Relaxed surfaces of Sc3Rh2Hg3 (P-62m)

Miller indices refer to the conventional cell with roughly a = 7.3 Å, c = 3.3 Å. A slab's termination, or an adsorbate's site, needn't be the most stable one. Unless it was free, the lattice is the bulk crystal's, which may come from another functional.

A (11-21) slab (9 Hg, 6 Rh and 9 Sc atoms), relaxed in r2SCAN with the first 14 atoms held:
24
Lattice="8.0756 0 0 -2.0802 7.8031 0 0 0 21.0822" pbc="T T F"
Sc 5.253 0.879 6.516
Rh 5.518 3.473 6.455
Sc -0.504 5.302 6.516
Rh 1.934 6.226 6.455
Hg 2.229 0.54 6.634
Hg -0.053 2.293 6.634
Sc 2.8 3.645 7.053
Hg 4.63 6.026 7.179
Rh 4.038 1.752 8.639
Rh 0.653 4.353 8.639
Sc 6.119 3.528 8.83
Sc 1.833 6.821 8.83
Hg 6.635 0.572 9.208
Hg -1.156 6.558 9.208
Sc 1.397 1.818 9.365
Hg 3.194 4.157 10.04
Rh 2.655 0.041 11.022
Rh -0.645 2.576 11.022
Sc 4.806 1.788 11.228
Sc 0.49 5.104 11.228
Hg 5.65 4.859 11.699
Hg 3.24 6.711 11.699
Sc 0.119 0.155 11.785
Hg 1.917 2.496 12.287

A (11-21) slab with O added as an adsorbate (9 Hg, 1 O, 6 Rh and 9 Sc atoms), relaxed in r2SCAN with the first 10 atoms held:
25
Lattice="8.0756 0 0 -2.0802 7.8031 0 0 0 21.0822" pbc="T T F"
Hg 1.94 2.524 6.264
Sc 0.123 0.16 6.776
Hg 5.657 4.866 6.871
Hg 3.245 6.719 6.871
Sc 4.786 1.796 7.36
Sc 0.503 5.087 7.36
Rh 2.658 0.037 7.534
Rh -0.649 2.578 7.534
Hg 3.249 4.229 8.639
Sc 1.429 1.859 9.104
Hg -1.194 6.546 9.342
Hg 6.651 0.572 9.43
Sc 1.892 6.855 9.71
Rh 4.093 1.78 9.77
Sc 6.147 3.594 9.786
Rh 0.698 4.417 9.842
Hg 4.653 6.133 11.426
Sc 2.922 3.594 11.668
Hg 2.082 0.443 11.812
Hg -0.059 2.305 11.854
Sc -0.404 5.303 12.044
Rh 1.997 6.329 12.072
Sc 5 1.132 12.241
Rh 5.728 3.739 12.212
O 3.849 2.49 12.958

A (11-21) slab with O added as an adsorbate (9 Hg, 1 O, 6 Rh and 9 Sc atoms), relaxed in r2SCAN with the first 14 atoms held:
25
Lattice="8.0756 0 0 -2.0802 7.8031 0 0 0 21.0822" pbc="T T F"
Sc 5.253 0.879 6.516
Rh 5.518 3.473 6.455
Sc -0.504 5.302 6.516
Rh 1.934 6.226 6.455
Hg 2.229 0.54 6.634
Hg -0.053 2.293 6.634
Sc 2.8 3.645 7.053
Hg 4.63 6.026 7.179
Rh 4.038 1.752 8.639
Rh 0.653 4.353 8.639
Sc 6.119 3.528 8.83
Sc 1.833 6.821 8.83
Hg 6.635 0.572 9.208
Hg -1.156 6.558 9.208
Sc 1.367 1.82 9.346
Hg 3.164 4.181 9.977
Rh 2.885 0.232 10.907
Rh -0.648 2.609 11.012
Sc 4.88 1.809 11.274
Sc 0.41 5.209 11.384
Hg 3.383 6.71 11.648
Hg 5.551 4.729 11.682
Sc 0.239 0.031 11.868
Hg 1.883 2.624 12.236
O -0.247 6.817 12.323
